Relaxed surfaces of AgPtW (I4mm)

Miller indices refer to the conventional cell with roughly a = 2.8 Å, c = 36.9 Å. A slab's termination, or an adsorbate's site, needn't be the most stable one. Unless it was free, the lattice is the bulk crystal's, which may come from another functional.

A (001) slab (3 Ag, 3 Pt and 3 W atoms), relaxed in RPBE with the first 5 atoms held:
9
Lattice="2.8094 0 0 0 2.8094 0 0 0 31.5171" pbc="T T F"
W 0 0 11.476
W 1.405 1.405 13.666
Pt 0 0 15.697
W 1.405 1.405 17.786
Pt 0 0 19.651
Ag 0 0 7.411
Pt 1.405 1.405 9.617
Ag 1.405 1.405 21.898
Ag 0 0 24.137

A (001) slab with CO added as an adsorbate (12 Ag, 1 C, 1 O, 12 Pt and 12 W atoms), relaxed in RPBE with the first 28 atoms held:
38
Lattice="5.6187 0 0 0 5.6187 0 0 0 31.5171" pbc="T T F"
Ag 0 0 6.131
Ag 2.809 0 6.131
Ag 0 2.809 6.131
Ag 2.809 2.809 6.131
Ag 1.405 1.405 8.369
Ag 4.214 1.405 8.369
Ag 1.405 4.214 8.369
Ag 4.214 4.214 8.369
Pt 0 0 10.616
Pt 2.809 0 10.616
Pt 0 2.809 10.616
Pt 2.809 2.809 10.616
W 1.405 1.405 12.481
W 4.214 1.405 12.481
W 1.405 4.214 12.481
W 4.214 4.214 12.481
Pt 0 0 14.57
Pt 2.809 0 14.57
Pt 0 2.809 14.57
Pt 2.809 2.809 14.57
W 1.405 1.405 16.601
W 4.214 1.405 16.601
W 1.405 4.214 16.601
W 4.214 4.214 16.601
W 0 0 18.791
W 2.809 0 18.791
W 0 2.809 18.791
W 2.809 2.809 18.791
Pt 1.395 1.395 20.653
Pt 4.223 1.395 20.653
Pt 1.395 4.224 20.653
Pt 4.223 4.223 20.652
Ag 2.804 2.805 22.832
Ag 5.614 2.814 22.816
Ag 2.816 5.615 22.816
Ag 0.007 0.005 22.996
C 5.61 0.014 25.162
O 5.588 0.031 26.309

A (001) slab with CO added as an adsorbate (12 Ag, 1 C, 1 O, 12 Pt and 12 W atoms), relaxed in RPBE with the first 28 atoms held:
38
Lattice="5.6187 0 0 0 5.6187 0 0 0 31.5171" pbc="T T F"
Ag 0 0 6.161
Ag 2.809 0 6.161
Ag 0 2.809 6.161
Ag 2.809 2.809 6.161
Pt 1.405 1.405 8.367
Pt 4.214 1.405 8.367
Pt 1.405 4.214 8.367
Pt 4.214 4.214 8.367
W 0 0 10.226
W 2.809 0 10.226
W 0 2.809 10.226
W 2.809 2.809 10.226
W 1.405 1.405 12.416
W 4.214 1.405 12.416
W 1.405 4.214 12.416
W 4.214 4.214 12.416
Pt 0 0 14.447
Pt 2.809 0 14.447
Pt 0 2.809 14.447
Pt 2.809 2.809 14.447
W 1.405 1.405 16.536
W 4.214 1.405 16.536
W 1.405 4.214 16.536
W 4.214 4.214 16.536
Pt 0 0 18.401
Pt 2.809 0 18.401
Pt 0 2.809 18.401
Pt 2.809 2.809 18.401
Ag 1.405 1.401 20.633
Ag 1.405 4.214 20.632
Ag 4.214 1.387 20.66
Ag 4.214 4.23 20.661
Ag 2.822 2.806 22.834
Ag 5.606 2.806 22.834
Ag 2.832 5.616 22.977
Ag 5.596 5.616 22.977
C 1.405 5.61 24.794
O 1.405 5.606 25.951

A (001) slab with CO added as an adsorbate (12 Ag, 1 C, 1 O, 12 Pt and 12 W atoms), relaxed in RPBE with the first 28 atoms held:
38
Lattice="5.6187 0 0 0 5.6187 0 0 0 31.5171" pbc="T T F"
Ag 0 0 6.161
Ag 2.809 0 6.161
Ag 0 2.809 6.161
Ag 2.809 2.809 6.161
Pt 1.405 1.405 8.367
Pt 4.214 1.405 8.367
Pt 1.405 4.214 8.367
Pt 4.214 4.214 8.367
W 0 0 10.226
W 2.809 0 10.226
W 0 2.809 10.226
W 2.809 2.809 10.226
W 1.405 1.405 12.416
W 4.214 1.405 12.416
W 1.405 4.214 12.416
W 4.214 4.214 12.416
Pt 0 0 14.447
Pt 2.809 0 14.447
Pt 0 2.809 14.447
Pt 2.809 2.809 14.447
W 1.405 1.405 16.536
W 4.214 1.405 16.536
W 1.405 4.214 16.536
W 4.214 4.214 16.536
Pt 0 0 18.401
Pt 2.809 0 18.401
Pt 0 2.809 18.401
Pt 2.809 2.809 18.401
Ag 4.212 1.408 20.611
Ag 4.212 4.211 20.611
Ag 1.403 1.394 20.686
Ag 1.403 4.224 20.686
Ag 2.797 2.809 22.868
Ag 5.589 2.809 22.869
Ag 4.145 0 23.088
Ag 1.33 0 23.298
C 1.218 0 25.527
O 0.885 0 26.624
